Relaxed crystal structures

MgMn2Rh2P4 (P-3m1), relaxed in r2SCAN+rVV10:
{"group": "P-3m1", "cell": {"a": 3.868, "c": 10.505}, "sites": [["Mg", "1a", 0, 0, 0], ["Mn", "2d", "1/3", "2/3", 0.4089], ["Rh", "2c", 0, 0, 0.2508], ["P", "2d", "1/3", "2/3", 0.154], ["P", "2d", "1/3", "2/3", 0.6322]]}

MgMn2Rh2P4 (Cmcm), relaxed in r2SCAN+rVV10:
{"group": "Cmcm", "cell": {"a": 3.537, "b": 21.57, "c": 7.12}, "sites": [["Mg", "4a", 0, 0, 0], ["Mn", "4c", 0, 0.596, 0.25], ["Mn", "4c", 0, 0.3785, 0.25], ["Rh", "8f", 0, 0.7018, 0.0448], ["P", "8f", 0, 0.129, 0.0032], ["P", "4c", 0, 0.4874, 0.25], ["P", "4c", 0, 0.2493, 0.25]]}

MgMn2Rh2P4 (P21/m), relaxed in r2SCAN+rVV10:
{"group": "P2_1/m", "cell": {"a": 9.04, "b": 3.367, "c": 8.954, "beta": 101.51}, "sites": [["Mg", "2e", 0.4343, 0.25, 0.311], ["Mn", "2e", 0.117, 0.25, 0.4361], ["Mn", "2e", 0.6422, 0.25, 0.9884], ["Rh", "2e", 0.951, 0.25, 0.1113], ["Rh", "2e", 0.7436, 0.25, 0.2974], ["P", "2e", 0.193, 0.25, 0.0707], ["P", "2e", 0.4062, 0.25, 0.8346], ["P", "2e", 0.6954, 0.25, 0.5424], ["P", "2e", 0.9452, 0.75, 0.2979]]}

MgMn2Rh2P4 (Cmcm), relaxed in r2SCAN+rVV10:
{"group": "Cmcm", "cell": {"a": 3.454, "b": 21.73, "c": 7.149}, "sites": [["Mn", "4a", 0, 0, 0], ["Mn", "4c", 0, 0.5982, 0.25], ["Mg", "4c", 0, 0.3785, 0.25], ["Rh", "8f", 0, 0.7021, 0.0468], ["P", "8f", 0, 0.1249, 0.0233], ["P", "4c", 0, 0.4933, 0.25], ["P", "4c", 0, 0.2499, 0.25]]}

MgMn2Rh2P4 (P21/m), relaxed in r2SCAN+rVV10:
{"group": "P2_1/m", "cell": {"a": 7.102, "b": 3.433, "c": 21.869, "beta": 99.03}, "sites": [["Mn", "2e", 0.1547, 0.75, 0.0676], ["Mn", "2e", 0.6594, 0.75, 0.0639], ["Mn", "2e", 0.9487, 0.25, 0.1521], ["Mn", "2e", 0.6001, 0.75, 0.4618], ["Mg", "2e", 0.4569, 0.25, 0.1713], ["Mg", "2e", 0.0902, 0.75, 0.4444], ["Rh", "2e", 0.2029, 0.25, 0.2592], ["Rh", "2e", 0.7942, 0.25, 0.2581], ["Rh", "2e", 0.3391, 0.75, 0.3564], ["Rh", "2e", 0.7475, 0.75, 0.3551], ["P", "2e", 0.8967, 0.25, 0.0465], ["P", "2e", 0.4004, 0.25, 0.0507], ["P", "2e", 0.1885, 0.75, 0.1822], ["P", "2e", 0.7358, 0.75, 0.1806], ["P", "2e", 0.0209, 0.75, 0.3077], ["P", "2e", 0.5224, 0.25, 0.3057], ["P", "2e", 0.3633, 0.25, 0.4307], ["P", "2e", 0.8122, 0.25, 0.4331]]}

MgMn2Rh2P4 (P21/m), relaxed in r2SCAN+rVV10:
{"group": "P2_1/m", "cell": {"a": 9.165, "b": 3.421, "c": 8.696, "beta": 89.93}, "sites": [["Mn", "2e", 0.3654, 0.25, 0.2369], ["Mn", "2e", 0.1012, 0.25, 0.4043], ["Rh", "2e", 0.6431, 0.25, 1.0068], ["Rh", "2e", 0.9419, 0.25, 0.12], ["Mg", "2e", 0.7063, 0.25, 0.3185], ["P", "2e", 0.1863, 0.25, 0.0485], ["P", "2e", 0.4617, 0.25, 0.8088], ["P", "2e", 0.7085, 0.25, 0.6001], ["P", "2e", 0.9377, 0.75, 0.3121]]}

MgMn2Rh2P4 (P21/m), relaxed in r2SCAN+rVV10:
{"group": "P2_1/m", "cell": {"a": 8.929, "b": 3.372, "c": 8.583, "beta": 98.29}, "sites": [["Mn", "2e", 0.4281, 0.25, 0.2947], ["Mg", "2e", 0.1402, 0.25, 0.4082], ["Rh", "2e", 0.6363, 0.25, 0.9795], ["Rh", "2e", 0.9463, 0.25, 0.1097], ["Mn", "2e", 0.7329, 0.25, 0.3022], ["P", "2e", 0.2002, 0.25, 0.0852], ["P", "2e", 0.4156, 0.25, 0.8132], ["P", "2e", 0.6285, 0.25, 0.5311], ["P", "2e", 0.9274, 0.75, 0.3002]]}

MgMn2Rh2P4 (P21/m), relaxed in r2SCAN+rVV10:
{"group": "P2_1/m", "cell": {"a": 7.125, "b": 3.444, "c": 43.367, "beta": 89.5}, "sites": [["Mn", "2e", 0.8732, 0.25, 0.0279], ["Mn", "2e", 0.3741, 0.25, 0.029], ["Mn", "2e", 0.1182, 0.75, 0.0912], ["Mn", "2e", 0.6232, 0.75, 0.0908], ["Mn", "2e", 0.8678, 0.25, 0.1359], ["Mn", "2e", 0.3618, 0.75, 0.2892], ["Mn", "2e", 0.1235, 0.25, 0.3272], ["Mn", "2e", 0.6192, 0.75, 0.481], ["Mg", "2e", 0.3669, 0.25, 0.145], ["Mg", "2e", 0.8613, 0.75, 0.2804], ["Mg", "2e", 0.6232, 0.25, 0.3358], ["Mg", "2e", 0.1192, 0.75, 0.4723], ["Rh", "2e", 0.0682, 0.25, 0.1885], ["Rh", "2e", 0.6599, 0.25, 0.1882], ["Rh", "2e", 0.1557, 0.75, 0.2367], ["Rh", "2e", 0.5649, 0.75, 0.2364], ["Rh", "2e", 0.9195, 0.25, 0.38], ["Rh", "2e", 0.3284, 0.25, 0.38], ["Rh", "2e", 0.8228, 0.75, 0.4281], ["Rh", "2e", 0.4139, 0.75, 0.4283], ["P", "2e", 0.1246, 0.75, 0.0284], ["P", "2e", 0.6228, 0.75, 0.0281], ["P", "2e", 0.8715, 0.25, 0.0836], ["P", "2e", 0.3706, 0.25, 0.0856], ["P", "2e", 0.0936, 0.75, 0.1501], ["P", "2e", 0.6402, 0.75, 0.1499], ["P", "2e", 0.862, 0.75, 0.2127], ["P", "2e", 0.3639, 0.25, 0.2117], ["P", "2e", 0.1409, 0.25, 0.2737], ["P", "2e", 0.5889, 0.25, 0.275], ["P", "2e", 0.8962, 0.75, 0.3413], ["P", "2e", 0.344, 0.75, 0.3428], ["P", "2e", 0.1192, 0.75, 0.4047], ["P", "2e", 0.6232, 0.25, 0.4035], ["P", "2e", 0.8462, 0.25, 0.4669], ["P", "2e", 0.3986, 0.25, 0.4654]]}

MgMn2Rh2P4 (P21/m), relaxed in r2SCAN:
{"group": "P2_1/m", "cell": {"a": 7.127, "b": 3.448, "c": 21.931, "beta": 99.05}, "sites": [["Mn", "2e", 0.1546, 0.75, 0.0672], ["Mn", "2e", 0.6588, 0.75, 0.0631], ["Mn", "2e", 0.9495, 0.25, 0.1529], ["Mn", "2e", 0.6004, 0.75, 0.4617], ["Mg", "2e", 0.4579, 0.25, 0.1718], ["Mg", "2e", 0.0907, 0.75, 0.4443], ["Rh", "2e", 0.2042, 0.25, 0.2593], ["Rh", "2e", 0.7951, 0.25, 0.2585], ["Rh", "2e", 0.34, 0.75, 0.3564], ["Rh", "2e", 0.7491, 0.75, 0.3554], ["P", "2e", 0.8973, 0.25, 0.0472], ["P", "2e", 0.4004, 0.25, 0.0516], ["P", "2e", 0.1898, 0.75, 0.1826], ["P", "2e", 0.7361, 0.75, 0.1812], ["P", "2e", 0.0218, 0.75, 0.3078], ["P", "2e", 0.5235, 0.25, 0.3061], ["P", "2e", 0.363, 0.25, 0.4306], ["P", "2e", 0.8131, 0.25, 0.4331]]}

MgMn2Rh2P4 (P21/m), relaxed in r2SCAN+rVV10:
{"group": "P2_1/m", "cell": {"a": 9.032, "b": 3.427, "c": 8.5, "beta": 99.75}, "sites": [["Rh", "2e", 0.4197, 0.25, 0.3036], ["Mg", "2e", 0.139, 0.25, 0.4059], ["Mn", "2e", 0.6405, 0.25, 0.9877], ["Rh", "2e", 0.9425, 0.25, 0.1067], ["Mn", "2e", 0.7411, 0.25, 0.307], ["P", "2e", 0.1974, 0.25, 0.0836], ["P", "2e", 0.4174, 0.25, 0.8224], ["P", "2e", 0.6273, 0.25, 0.5293], ["P", "2e", 0.9266, 0.75, 0.2963]]}

MgMn2Rh2P4 (P21/c), relaxed in r2SCAN+rVV10:
{"group": "P2_1/c", "cell": {"a": 27.484, "b": 5.267, "c": 6.782, "beta": 95.79}, "sites": [["Mg", "4e", 0.0533, 0.1194, 0.0014], ["Mg", "4e", 0.1175, 0.5464, 0.8773], ["Mn", "4e", 0.3424, 0.0015, 0.88], ["Mn", "4e", 0.3511, 0.5026, 0.8065], ["Mn", "4e", 0.4433, 0.0028, 0.1527], ["Mn", "4e", 0.4545, 0.5029, 0.0757], ["Rh", "4e", 0.0184, 0.5963, 0.8306], ["Rh", "4e", 0.1363, 0.033, 0.7708], ["Rh", "4e", 0.2314, 0.0056, 0.5968], ["Rh", "4e", 0.2518, 0.5033, 0.5325], ["P", "4e", 0.0582, 0.6105, 0.1565], ["P", "4e", 0.1683, 0.1513, 0.083], ["P", "4e", 0.1992, 0.6983, 0.7898], ["P", "4e", 0.2772, 0.1929, 0.3322], ["P", "4e", 0.3136, 0.6837, 0.075], ["P", "4e", 0.3793, 0.1898, 0.6109], ["P", "4e", 0.4171, 0.6908, 0.3489], ["P", "4e", 0.4812, 0.187, 0.8806]]}

MgMn2Rh2P4 (P21/c), relaxed in r2SCAN:
{"group": "P2_1/c", "cell": {"a": 27.714, "b": 5.315, "c": 6.846, "beta": 95.41}, "sites": [["Mg", "4e", 0.0524, 0.1196, -0.0011], ["Mg", "4e", 0.1161, 0.5466, 0.8743], ["Mn", "4e", 0.3389, 0.0006, 0.8618], ["Mn", "4e", 0.3478, 0.501, 0.8011], ["Mn", "4e", 0.4428, 0.0028, 0.1415], ["Mn", "4e", 0.452, 0.5027, 0.0793], ["Rh", "4e", 0.0183, 0.5964, 0.8311], ["Rh", "4e", 0.1346, 0.0337, 0.7662], ["Rh", "4e", 0.2287, 0.0023, 0.5873], ["Rh", "4e", 0.2482, 0.4989, 0.5203], ["P", "4e", 0.0572, 0.612, 0.1547], ["P", "4e", 0.1657, 0.1525, 0.0765], ["P", "4e", 0.1965, 0.701, 0.7823], ["P", "4e", 0.2736, 0.1883, 0.3218], ["P", "4e", 0.3088, 0.6864, 0.0623], ["P", "4e", 0.3767, 0.198, 0.5963], ["P", "4e", 0.4136, 0.7003, 0.3477], ["P", "4e", 0.4818, 0.1988, 0.8734]]}
